Relaxed structures from a DFT study of B on Si's site next to interstitial H in Si3N4 (P63/m)

They can include metastable forms, forms that only their symmetry keeps from distorting, and reference structures, such as a clean host or a free molecule. Many lattices were held, and may come from another functional. Learned potentials proposed many of the starting structures, and made any amorphous part.

A supercell with the defect (1 B, 1 H, 48 N and 35 Si atoms), relaxed in r2SCAN:
85
Lattice="3.8027 -6.5865 -5.8122 3.8027 6.5865 -5.8122 7.6055 0 5.8122" pbc="T T T"
N 6.595 2.192 -9.451
N 10.003 -0.206 -9.441
N 6.292 -1.81 -9.313
B 5.936 -1.174 -7.979
Si 10.056 -1.157 -7.987
N 5.329 0.166 -7.993
Si 7.401 2.683 -7.994
N 6.304 -1.804 -6.665
Si 7.825 -2.654 -6.56
Si 5.205 1.152 -6.55
N 10.012 -0.213 -6.53
Si 9.812 1.512 -6.535
N 6.596 2.186 -6.539
Si 5.4 -1.483 -5.186
N 5.183 -4.607 -5.091
Si 3.597 -3.902 -5.095
N 3.812 -2.189 -5.144
N 8.638 -2.189 -5.088
Si 10.038 -1.162 -5.075
N 5.196 0.229 -5.094
N 12.806 0.218 -5.077
N 8.983 1.966 -5.08
Si 7.398 2.673 -5.081
N 4.824 4.404 -5.074
N 7.6 4.387 -5.073
Si 6.223 5.431 -5.082
N 11.443 -2.198 -5.03
Si 13.042 -1.484 -5.015
N 6.209 -1.961 -3.699
Si 6.013 -5.067 -3.634
N 7.603 -4.392 -3.633
Si 7.789 -2.671 -3.649
N 2.396 -0.209 -3.639
N 9.998 -0.212 -3.624
Si 5.175 1.17 -3.639
Si 12.813 1.15 -3.624
Si 9.824 1.515 -3.627
N 3.79 2.215 -3.633
N 6.59 2.173 -3.631
N 11.422 2.181 -3.612
Si 4.018 3.93 -3.605
N 10.036 4.615 -3.624
H 11.771 -2.063 -3.053
N 5.176 -4.623 -2.179
Si 11.172 -3.97 -2.173
N 11.259 -2.262 -2.205
N 3.802 -2.19 -2.196
N 8.532 -2.141 -2.179
Si 5.392 -1.511 -2.216
Si 2.42 -1.152 -2.181
Si 9.951 -1.159 -2.171
N 5.205 0.216 -2.189
N 8.986 1.971 -2.179
Si 7.398 2.671 -2.177
N 4.881 4.384 -2.178
N 7.627 4.385 -2.156
Si 9.214 5.062 -2.151
N 11.421 2.183 -0.751
Si 8.969 -5.433 -0.721
N 7.594 -4.39 -0.722
N 10.379 -4.433 -0.715
Si 7.781 -2.671 -0.723
N 6.2 -1.972 -0.735
N 2.395 -0.205 -0.725
N 9.973 -0.205 -0.727
Si 5.175 1.16 -0.728
Si 2.209 1.521 -0.732
Si 9.824 1.519 -0.728
N 3.794 2.213 -0.731
N 6.592 2.17 -0.723
Si 11.629 3.905 -0.715
N 10.049 4.624 -0.678
N 8.617 -2.182 0.725
Si 5.384 -1.522 0.728
Si 10.025 -1.159 0.718
N 5.188 0.199 0.719
N 8.999 1.986 0.727
Si 7.403 2.66 0.729
Si 7.82 -2.681 2.186
Si 5.173 1.14 2.176
Si 9.814 1.516 2.183
N 6.598 2.114 2.165
N 8.624 -2.175 3.639
N 5.202 0.199 3.641
N 8.968 1.954 3.63

A supercell with the defect (1 B, 1 H, 48 N and 35 Si atoms), relaxed in HSE06:
85
Lattice="3.8027 -6.5865 -5.8122 3.8027 6.5865 -5.8122 7.6055 0 5.8122" pbc="T T T"
N 6.595 2.192 -9.452
N 10.004 -0.205 -9.442
N 6.292 -1.809 -9.311
B 5.935 -1.175 -7.979
Si 10.058 -1.156 -7.988
N 5.331 0.165 -7.992
Si 7.401 2.683 -7.995
N 6.305 -1.802 -6.666
Si 7.826 -2.653 -6.559
Si 5.205 1.151 -6.55
N 10.013 -0.212 -6.53
Si 9.811 1.513 -6.534
N 6.596 2.187 -6.54
Si 5.401 -1.483 -5.187
N 5.182 -4.608 -5.09
Si 3.596 -3.902 -5.096
N 3.814 -2.189 -5.147
N 8.638 -2.188 -5.088
Si 10.039 -1.162 -5.075
N 5.197 0.229 -5.093
N 12.806 0.218 -5.076
N 8.983 1.967 -5.079
Si 7.397 2.674 -5.082
N 4.824 4.405 -5.072
N 7.6 4.388 -5.074
Si 6.224 5.431 -5.083
N 11.444 -2.198 -5.028
Si 13.043 -1.485 -5.014
N 6.209 -1.962 -3.7
Si 6.013 -5.066 -3.634
N 7.602 -4.393 -3.633
Si 7.789 -2.672 -3.649
N 2.397 -0.21 -3.641
N 9.997 -0.211 -3.624
Si 12.813 1.15 -3.624
Si 5.173 1.17 -3.638
Si 9.823 1.515 -3.626
N 3.789 2.216 -3.632
N 6.588 2.174 -3.632
N 11.422 2.18 -3.61
Si 4.018 3.931 -3.604
N 10.037 4.614 -3.625
H 11.77 -2.064 -3.056
N 5.176 -4.622 -2.178
Si 11.17 -3.97 -2.173
N 11.259 -2.263 -2.208
N 3.803 -2.19 -2.197
N 8.532 -2.143 -2.18
Si 5.393 -1.511 -2.217
Si 2.422 -1.152 -2.182
Si 9.95 -1.16 -2.172
N 5.205 0.216 -2.188
N 8.985 1.971 -2.178
Si 7.396 2.672 -2.178
N 4.881 4.386 -2.177
N 7.627 4.385 -2.156
Si 9.215 5.061 -2.152
N 11.422 2.182 -0.751
Si 8.968 -5.434 -0.72
N 7.594 -4.391 -0.72
N 10.378 -4.433 -0.716
Si 7.782 -2.672 -0.723
N 6.201 -1.971 -0.736
N 2.396 -0.206 -0.726
N 9.974 -0.206 -0.728
Si 5.173 1.16 -0.728
Si 2.208 1.521 -0.732
Si 9.823 1.52 -0.727
N 3.793 2.214 -0.73
N 6.59 2.172 -0.723
Si 11.63 3.904 -0.714
N 10.05 4.623 -0.678
N 8.619 -2.183 0.725
Si 5.385 -1.523 0.728
Si 10.027 -1.16 0.716
N 5.188 0.199 0.719
N 8.998 1.985 0.728
Si 7.401 2.661 0.729
Si 7.821 -2.682 2.186
Si 5.171 1.14 2.176
Si 9.813 1.516 2.184
N 6.595 2.116 2.164
N 8.625 -2.175 3.64
N 5.202 0.198 3.642
N 8.966 1.951 3.631

A supercell with the defect (1 B, 1 H, 48 N and 35 Si atoms), relaxed in PBEsol:
85
Lattice="3.8027 -6.5865 -5.8122 3.8027 6.5865 -5.8122 7.6055 0 5.8122" pbc="T T T"
N 10.028 -0.188 -9.437
N 6.583 2.169 -9.434
N 6.203 -1.913 -9.324
B 5.526 -1.43 -7.978
Si 10.048 -1.143 -7.989
N 5.239 0.103 -7.988
Si 7.392 2.675 -7.986
N 6.196 -1.917 -6.657
Si 7.777 -2.633 -6.571
Si 5.195 1.101 -6.564
N 10.027 -0.184 -6.54
Si 9.826 1.544 -6.536
N 6.584 2.165 -6.539
Si 5.41 -1.52 -5.158
N 5.18 -4.607 -5.077
Si 3.589 -3.91 -5.069
N 3.808 -2.196 -5.136
N 8.614 -2.15 -5.108
Si 10.016 -1.131 -5.097
N 5.203 0.201 -5.083
N 12.831 0.202 -5.084
N 8.987 1.984 -5.081
Si 7.387 2.673 -5.086
N 4.817 4.431 -5.06
N 7.612 4.39 -5.081
Si 6.234 5.441 -5.073
N 11.415 -2.187 -5.02
Si 13.047 -1.513 -5.025
N 6.237 -1.972 -3.67
Si 6.026 -5.048 -3.626
N 7.625 -4.381 -3.625
N 10.396 -4.392 -3.618
Si 7.831 -2.662 -3.644
N 2.414 -0.193 -3.627
N 10.011 -0.194 -3.632
Si 12.803 1.102 -3.598
Si 5.171 1.16 -3.638
Si 9.829 1.54 -3.628
N 3.801 2.222 -3.631
N 6.586 2.172 -3.631
N 11.434 2.179 -3.617
Si 3.98 3.955 -3.599
N 10.05 4.598 -3.622
H 11.516 -2.152 -3.351
N 11.502 -2.156 -2.278
N 5.186 -4.598 -2.175
Si 11.22 -3.934 -2.154
N 3.812 -2.195 -2.19
N 8.655 -2.161 -2.182
Si 5.407 -1.523 -2.203
Si 2.44 -1.141 -2.17
Si 10.038 -1.11 -2.161
N 5.206 0.207 -2.181
N 8.982 1.979 -2.175
Si 7.389 2.678 -2.18
N 4.853 4.42 -2.176
N 7.621 4.393 -2.151
Si 9.221 5.051 -2.156
Si 8.99 -5.436 -0.718
N 7.621 -4.381 -0.725
N 10.387 -4.39 -0.717
Si 7.839 -2.666 -0.725
N 6.247 -1.969 -0.737
N 2.418 -0.195 -0.713
N 10.015 -0.189 -0.712
Si 5.172 1.157 -0.724
Si 2.221 1.532 -0.715
Si 9.832 1.544 -0.724
N 3.803 2.219 -0.721
N 6.583 2.177 -0.724
N 11.434 2.183 -0.739
Si 11.647 3.901 -0.707
N 10.047 4.592 -0.688
N 8.641 -2.169 0.735
Si 5.41 -1.53 0.729
Si 10.045 -1.145 0.737
N 5.227 0.203 0.733
N 8.984 1.982 0.73
Si 7.392 2.663 0.722
Si 7.844 -2.688 2.192
Si 5.193 1.15 2.189
Si 9.826 1.535 2.186
N 8.642 -2.168 3.648
N 5.238 0.197 3.643
N 8.977 1.941 3.643

A supercell with the defect (1 B, 1 H, 48 N and 35 Si atoms), relaxed in RPBE:
85
Lattice="3.8027 -6.5865 -5.8122 3.8027 6.5865 -5.8122 7.6055 0 5.8122" pbc="T T T"
N 10.008 -0.193 -9.439
N 6.585 2.182 -9.446
N 6.279 -1.836 -9.312
B 5.852 -1.238 -7.98
Si 10.061 -1.145 -7.987
N 5.306 0.142 -7.991
Si 7.39 2.681 -7.992
N 6.288 -1.832 -6.664
Si 7.825 -2.651 -6.561
Si 5.197 1.131 -6.553
N 10.016 -0.197 -6.532
Si 9.811 1.529 -6.534
N 6.586 2.176 -6.539
N 3.813 -2.192 -5.15
Si 5.409 -1.501 -5.182
N 5.176 -4.603 -5.086
Si 3.587 -3.905 -5.087
N 8.641 -2.176 -5.092
Si 10.037 -1.145 -5.081
N 5.197 0.214 -5.091
N 12.813 0.208 -5.079
N 8.977 1.974 -5.079
Si 7.386 2.672 -5.081
N 4.829 4.413 -5.069
N 7.603 4.387 -5.072
Si 6.231 5.44 -5.078
N 11.439 -2.194 -5.029
Si 13.052 -1.498 -5.014
N 6.221 -1.969 -3.694
Si 6.014 -5.053 -3.631
N 7.61 -4.388 -3.629
Si 7.808 -2.667 -3.647
N 2.401 -0.199 -3.635
N 10.002 -0.201 -3.624
Si 12.805 1.132 -3.617
Si 5.169 1.158 -3.638
Si 9.82 1.528 -3.626
N 3.792 2.216 -3.632
N 6.582 2.166 -3.63
N 11.424 2.181 -3.612
Si 4.019 3.935 -3.603
N 10.048 4.608 -3.622
H 11.627 -2.111 -3.206
N 5.172 -4.613 -2.177
Si 11.178 -3.95 -2.164
N 3.805 -2.192 -2.196
N 11.332 -2.226 -2.225
N 8.561 -2.134 -2.179
Si 5.401 -1.523 -2.213
Si 2.43 -1.143 -2.177
Si 9.979 -1.143 -2.165
N 5.206 0.205 -2.186
N 8.977 1.976 -2.177
Si 7.386 2.673 -2.177
N 4.886 4.391 -2.177
N 7.627 4.387 -2.152
Si 9.223 5.052 -2.15
Si 8.971 -5.44 -0.72
N 7.601 -4.387 -0.721
N 10.375 -4.424 -0.714
Si 7.804 -2.668 -0.722
N 6.216 -1.976 -0.734
N 2.401 -0.197 -0.72
N 9.985 -0.194 -0.721
Si 5.17 1.15 -0.726
Si 2.207 1.53 -0.727
Si 9.821 1.533 -0.726
N 3.797 2.214 -0.726
N 6.584 2.166 -0.722
N 11.425 2.183 -0.749
Si 11.644 3.903 -0.713
N 10.057 4.613 -0.678
N 8.63 -2.173 0.729
Si 5.395 -1.532 0.731
Si 10.036 -1.148 0.724
N 5.2 0.193 0.725
N 8.99 1.991 0.729
Si 7.391 2.661 0.728
Si 7.835 -2.683 2.188
Si 5.176 1.137 2.181
Si 9.812 1.527 2.186
N 6.593 2.134 2.175
N 8.635 -2.168 3.642
N 5.214 0.191 3.642
N 8.963 1.951 3.636
